Relaxed structures: Fd-3m La2Zr2O7(110) on F-43m ZnSe(110)

1 cell of La2Zr2O7(110) on 4 of ZnSe(110), with [1-10] along [1-10]; the film is strained by +4.7% and +4.7% in the plane and −2.6% along its normal. The learned potential PET-MAD placed the film on the substrate, for up to three pairs of terminations. DFT then relaxed up to 6 Å on each side of the interface, with the rest of the substrate held and the rest of the film rigid, and the same atoms of each slab alone.

The strained slab of Fd-3m La2Zr2O7(110) alone (20 La, 70 O and 20 Zr atoms), relaxed in r2SCAN+rVV10:
110
Lattice="7.9828 0 0 0 11.2894 0 0 0 32" pbc="T T F"
O 7.717 10.528 6.588
O 4.374 10.736 6.554
La 1.572 9.147 6.812
Zr 5.883 9.514 6.872
O 4.51 7.921 7.139
O 7.569 7.876 7.096
La 3.948 0.786 8.52
O 1.947 7.434 8.528
O 1.92 10.575 8.549
La 7.979 0.867 8.621
O 1.964 2.334 8.573
O 5.94 2.036 8.694
Zr 7.829 6.688 8.734
Zr 4.022 6.758 8.697
O 5.95 10.217 8.676
O 5.933 5.895 8.803
O 0.417 5.043 9.86
O 3.541 5.037 9.865
La 5.812 3.702 10.219
O 4.252 7.989 10.217
O 7.614 7.976 10.211
Zr 1.958 3.551 10.254
La 1.995 9.398 10.501
Zr 5.955 9.439 10.55
O 0.369 2.23 10.77
O 3.6 2.284 10.78
O 4.303 10.706 10.766
O 7.574 10.714 10.771
Zr 3.95 0.839 12.286
Zr 7.941 0.842 12.286
O 5.946 1.716 12.292
O 1.955 4.559 12.286
O 5.946 5.111 12.286
La 3.949 6.482 12.286
La 7.941 6.486 12.287
O 1.954 7.856 12.285
O 5.944 8.408 12.284
O 1.954 11.252 12.282
O 0.327 2.257 13.821
O 3.581 2.257 13.822
O 4.316 10.711 13.823
O 7.574 10.708 13.819
Zr 1.956 3.662 14.142
La 5.946 3.663 14.142
La 1.954 9.307 14.14
Zr 5.944 9.307 14.142
O 0.33 5.07 14.462
O 3.582 5.067 14.464
O 4.314 7.9 14.46
O 7.573 7.901 14.463
La 3.95 0.841 15.998
La 7.941 0.838 15.997
O 5.945 2.211 15.997
O 1.952 2.764 15.996
O 5.945 5.607 15.994
Zr 3.95 6.486 15.998
Zr 7.941 6.484 15.998
O 1.955 7.361 16.003
O 5.947 10.204 15.997
O 1.955 10.756 15.998
O 0.325 5.066 17.535
O 3.582 5.063 17.531
O 4.318 7.902 17.532
O 7.572 7.902 17.533
Zr 1.953 3.663 17.853
La 5.946 3.662 17.852
La 1.954 9.307 17.853
Zr 5.948 9.307 17.854
O 0.322 2.256 18.172
O 3.582 2.257 18.174
O 4.321 10.715 18.174
O 7.573 10.711 18.175
Zr 3.95 0.839 19.709
Zr 7.941 0.842 19.709
O 5.946 1.716 19.715
O 1.955 4.559 19.709
O 5.946 5.111 19.709
La 3.949 6.482 19.709
La 7.941 6.486 19.71
O 1.954 7.856 19.708
O 5.944 8.408 19.708
O 1.954 11.252 19.706
O 3.534 2.218 21.228
O 0.337 2.266 21.21
O 4.311 10.701 21.215
O 7.586 10.694 21.22
Zr 5.929 9.435 21.45
La 1.9 9.414 21.48
Zr 1.94 3.54 21.75
La 6.03 3.718 21.803
O 4.292 7.956 21.795
O 7.63 7.978 21.79
O 0.37 5.037 22.134
O 3.523 5.029 22.127
O 5.958 5.876 23.236
O 5.946 2.024 23.286
Zr 4.053 6.677 23.272
Zr 7.862 6.748 23.31
O 5.952 10.224 23.322
La 3.905 0.873 23.39
O 1.964 2.367 23.442
O 1.994 10.533 23.441
La 7.912 0.77 23.497
O 1.966 7.381 23.49
O 4.33 7.887 24.894
O 7.378 7.928 24.862
Zr 5.989 9.501 25.123
La 2.344 9.128 25.198
O 4.151 10.517 25.42
O 7.487 10.751 25.468
